Relaxed crystal structures

Rb4BeP2 (R-3m), relaxed in r2SCAN:
{"group": "R-3m", "cell": {"a": 5.823, "c": 25.91}, "sites": [["Rb", "6c", 0, 0, 0.2085], ["Rb", "6c", 0, 0, 0.3727], ["Be", "3a", 0, 0, 0], ["P", "6c", 0, 0, 0.0768]]}

Na4BeP2 (R-3m), relaxed in r2SCAN:
{"group": "R-3m", "cell": {"a": 4.921, "c": 23.307}, "sites": [["Na", "6c", 0, 0, 0.2087], ["Na", "6c", 0, 0, 0.3879], ["Be", "3a", 0, 0, 0], ["P", "6c", 0, 0, 0.0848]]}

Na4BeN2 (R-3m), relaxed in r2SCAN:
{"group": "R-3m", "cell": {"a": 4.3, "c": 19.056}, "sites": [["Na", "6c", 0, 0, 0.2071], ["Na", "6c", 0, 0, 0.3943], ["Be", "3a", 0, 0, 0], ["N", "6c", 0, 0, 0.0808]]}

Na4CaP2 (R-3m), relaxed in r2SCAN:
{"group": "R-3m", "cell": {"a": 4.787, "c": 23.721}, "sites": [["Na", "6c", 0, 0, 0.1374], ["Na", "6c", 0, 0, 0.3995], ["Ca", "3a", 0, 0, 0], ["P", "6c", 0, 0, 0.2615]]}
